Relaxed structures: Fm-3m Co2FeAl(110) on Pnma LaGaO3(100)

2 cells of Co2FeAl(110) on 1 of LaGaO3(100), with [001] along [001]; the film is strained by −2.4% and −2.6% in the plane and +2.8% along its normal. The learned potential PET-MAD placed the film on the substrate, for up to three pairs of terminations. DFT then relaxed up to 6 Å on each side of the interface, with the rest of the substrate held and the rest of the film rigid, and the same atoms of each slab alone.

The interface (12 Al, 24 Co, 12 Fe, 14 Ga, 14 La and 42 O atoms), relaxed in r2SCAN+rVV10:
118
Lattice="5.5103 0 0 0 7.7711 0 0 0 44.8" pbc="T T F"
O 1.032 3.967 7.084
O 1.028 7.688 7.083
La 0.16 1.944 7.93
O 3.164 5.83 7.935
O 2.596 1.939 8.111
Ga 2.615 3.963 8.125
La 0.061 5.83 8.146
Ga 2.613 7.696 8.124
O 4.293 0.219 9.185
O 4.291 3.667 9.181
O 1.589 4.148 9.718
O 1.587 7.505 9.717
La 2.841 1.942 10.639
O 0.347 1.943 10.781
Ga 5.508 3.898 10.799
O 5.153 5.828 10.79
Ga 5.508 7.759 10.8
La 2.749 5.828 10.993
O 4.005 0.286 12.044
O 4.006 3.598 12.043
O 1.233 4.173 12.345
O 1.233 7.484 12.345
La 5.482 1.943 13.449
O 3.137 5.828 13.521
Ga 2.755 0 13.571
O 2.374 1.943 13.621
Ga 2.755 3.886 13.571
La 0.028 5.828 13.693
O 4.277 0.287 14.797
O 4.277 3.599 14.797
O 1.522 4.173 15.091
O 1.522 7.484 15.091
La 2.784 1.943 16.195
Ga 0 0 16.317
Ga 0 3.886 16.317
O 5.129 5.828 16.267
O 0.382 1.943 16.366
La 2.727 5.828 16.438
O 3.988 0.287 17.543
O 3.988 3.599 17.543
O 1.233 4.173 17.836
O 1.233 7.484 17.836
La 5.482 1.943 18.94
O 3.137 5.828 19.012
Ga 2.755 0 19.062
O 2.374 1.943 19.112
Ga 2.755 3.886 19.062
La 0.028 5.828 19.184
O 4.297 0.269 20.254
O 4.297 3.617 20.254
O 1.538 4.147 20.62
O 1.538 7.509 20.62
La 2.77 1.943 21.656
O 5.173 5.829 21.742
Ga 5.503 3.894 21.81
Ga 5.504 7.763 21.81
O 0.345 1.943 21.864
La 2.723 5.828 21.951
O 3.931 0.222 22.926
O 3.93 3.663 22.926
O 1.148 4.138 23.474
O 1.148 7.518 23.474
O 2.38 1.943 24.406
La 5.487 1.942 24.416
Ga 2.8 0.044 24.477
Ga 2.8 3.841 24.477
O 2.986 5.828 24.464
La 5.415 5.828 24.784
O 4.335 0.172 25.582
O 4.335 3.712 25.581
Fe 4.389 3.889 27.488
Fe 4.388 7.76 27.49
Co 2.979 1.939 27.65
Al 1.59 3.888 27.611
Al 1.59 7.761 27.611
Co 0.248 1.939 27.73
Co 0.255 5.824 27.716
Co 2.973 5.824 27.654
Co 0.222 3.88 29.637
Co 2.999 3.881 29.621
Al 4.364 5.824 29.645
Co 0.222 7.767 29.637
Co 2.999 7.767 29.621
Fe 1.618 1.938 29.65
Al 4.357 1.938 29.652
Fe 1.626 5.824 29.656
Co 0.232 1.938 31.673
Co 2.994 1.938 31.674
Al 1.613 3.881 31.651
Fe 4.368 3.881 31.658
Co 0.232 5.824 31.671
Co 2.997 5.824 31.674
Al 1.613 7.766 31.651
Fe 4.368 7.766 31.658
Fe 1.613 1.938 33.682
Al 4.368 1.938 33.682
Co 0.235 3.881 33.682
Co 2.991 3.881 33.682
Fe 1.613 5.823 33.682
Al 4.368 5.823 33.682
Co 0.235 7.766 33.682
Co 2.991 7.766 33.682
Co 0.235 1.938 35.733
Co 2.991 1.938 35.733
Al 1.613 3.881 35.733
Fe 4.368 3.881 35.733
Co 0.235 5.823 35.733
Co 2.991 5.823 35.733
Al 1.613 7.766 35.733
Fe 4.368 7.766 35.733
Fe 1.613 1.938 37.783
Al 4.368 1.938 37.783
Co 0.235 3.881 37.783
Co 2.991 3.881 37.783
Fe 1.613 5.823 37.783
Al 4.368 5.823 37.783
Co 0.235 7.766 37.783
Co 2.991 7.766 37.783

The strained slab of Fm-3m Co2FeAl(110) alone (12 Al, 24 Co and 12 Fe atoms), relaxed in r2SCAN+rVV10:
48
Lattice="5.5103 0 0 0 7.7711 0 0 0 24" pbc="T T F"
Al 1.585 3.876 6.867
Al 1.585 7.761 6.867
Co 0.202 1.933 6.966
Co 2.968 1.933 6.966
Fe 4.34 3.876 7.029
Co 0.202 5.818 6.966
Co 2.968 5.818 6.966
Fe 4.34 7.761 7.029
Fe 1.585 1.933 8.964
Al 4.34 1.933 9.001
Co 0.218 3.876 8.968
Co 2.953 3.876 8.968
Fe 1.585 5.818 8.964
Al 4.34 5.818 9.001
Co 0.218 7.761 8.968
Co 2.953 7.761 8.968
Co 0.209 1.933 11
Co 2.961 1.933 11
Al 1.585 3.876 11.01
Fe 4.34 3.876 11.005
Co 0.209 5.818 11
Co 2.961 5.818 11
Al 1.585 7.761 11.01
Fe 4.34 7.761 11.005
Fe 1.585 1.933 13.025
Al 4.34 1.933 13.025
Co 0.208 3.875 13.025
Co 2.963 3.875 13.025
Fe 1.585 5.818 13.025
Al 4.34 5.818 13.025
Co 0.208 7.761 13.025
Co 2.963 7.761 13.025
Co 0.208 1.933 15.075
Co 2.963 1.933 15.075
Al 1.585 3.875 15.075
Fe 4.34 3.875 15.075
Co 0.208 5.818 15.075
Co 2.963 5.818 15.075
Al 1.585 7.761 15.075
Fe 4.34 7.761 15.075
Fe 1.585 1.933 17.125
Al 4.34 1.933 17.125
Co 0.208 3.875 17.125
Co 2.963 3.875 17.125
Fe 1.585 5.818 17.125
Al 4.34 5.818 17.125
Co 0.208 7.761 17.125
Co 2.963 7.761 17.125

The interface (12 Al, 24 Co, 12 Fe, 14 Ga, 14 La and 42 O atoms), relaxed in r2SCAN+rVV10:
118
Lattice="5.5103 0 0 0 7.7711 0 0 0 44.8" pbc="T T F"
O 4.745 7.749 7.145
O 1.026 3.901 7.191
O 2.537 1.768 8.099
O 2.949 5.832 8.138
Ga 3.117 7.728 8.127
La 0.128 1.846 8.174
Ga 2.582 3.889 8.211
La 0.034 5.755 8.228
O 4.255 3.638 9.156
O 1.3 7.517 9.527
O 4.018 0.18 9.749
O 1.591 4.049 9.84
La 2.779 1.924 10.833
O 0.307 1.94 10.924
O 5.134 5.769 10.871
Ga 5.49 7.729 10.943
Ga 0.008 3.883 10.954
La 2.716 5.895 10.987
O 3.98 3.593 12.125
O 4.046 0.281 12.274
O 1.233 4.173 12.453
O 1.233 7.484 12.453
La 5.482 1.943 13.558
O 3.137 5.828 13.63
Ga 2.755 0 13.679
O 2.374 1.943 13.729
Ga 2.755 3.886 13.679
La 0.028 5.828 13.801
O 4.277 0.287 14.905
O 4.277 3.599 14.905
O 1.522 4.173 15.199
O 1.522 7.484 15.199
La 2.784 1.943 16.303
Ga 0 0 16.425
Ga 0 3.886 16.425
O 5.129 5.828 16.375
O 0.382 1.943 16.474
La 2.727 5.828 16.547
O 3.988 0.287 17.651
O 3.988 3.599 17.651
O 1.233 4.173 17.944
O 1.233 7.484 17.944
La 5.482 1.943 19.048
O 3.137 5.828 19.12
Ga 2.755 0 19.17
O 2.374 1.943 19.22
Ga 2.755 3.886 19.17
La 0.028 5.828 19.292
O 4.298 3.631 20.369
O 4.217 0.275 20.474
O 1.49 7.474 20.645
O 1.542 4.168 20.687
Ga 0.037 0.029 21.891
O 0.36 1.938 21.897
La 2.798 1.952 21.892
Ga 0.019 3.859 21.868
O 5.205 5.85 21.868
La 2.739 5.828 22.015
O 4.025 3.711 23.084
O 4.166 0.2 23.34
O 1.278 4.085 23.399
O 1.386 7.593 23.377
La 5.462 5.797 24.401
La 0.053 1.933 24.495
O 2.515 2.009 24.468
O 3.004 5.822 24.565
Ga 2.766 0.051 24.806
Ga 2.834 3.892 24.785
O 4.713 3.867 25.657
O 5.467 7.537 26.05
Co 2.617 1.206 27.226
Co 2.566 5.092 27.231
Co 5.298 5.09 27.328
Al 1.246 7.061 27.303
Fe 3.941 7.098 27.347
Co 5.377 1.247 27.435
Fe 4.002 3.142 27.357
Al 1.256 3.166 27.39
Fe 1.214 5.102 29.329
Al 3.959 5.1 29.341
Co 2.599 7.041 29.322
Co 5.354 7.03 29.322
Fe 1.237 1.216 29.358
Al 3.967 1.217 29.365
Co 2.611 3.157 29.353
Co 5.347 3.15 29.355
Co 2.608 1.217 31.379
Co 5.36 1.217 31.372
Al 1.228 3.163 31.374
Fe 3.982 3.163 31.383
Co 2.602 5.104 31.361
Co 5.354 5.104 31.364
Al 1.226 7.045 31.364
Fe 3.981 7.045 31.373
Fe 1.227 1.229 33.39
Al 3.982 1.229 33.39
Co 2.604 3.172 33.39
Co 5.36 3.172 33.39
Fe 1.227 5.114 33.39
Al 3.982 5.114 33.39
Co 2.604 7.057 33.39
Co 5.36 7.057 33.39
Co 2.604 1.229 35.44
Co 5.36 1.229 35.44
Al 1.227 3.172 35.44
Fe 3.982 3.172 35.44
Co 2.604 5.114 35.44
Co 5.36 5.114 35.44
Al 1.227 7.057 35.44
Fe 3.982 7.057 35.44
Fe 1.227 1.229 37.49
Al 3.982 1.229 37.49
Co 2.604 3.172 37.49
Co 5.36 3.172 37.49
Fe 1.227 5.114 37.49
Al 3.982 5.114 37.49
Co 2.604 7.057 37.49
Co 5.36 7.057 37.49
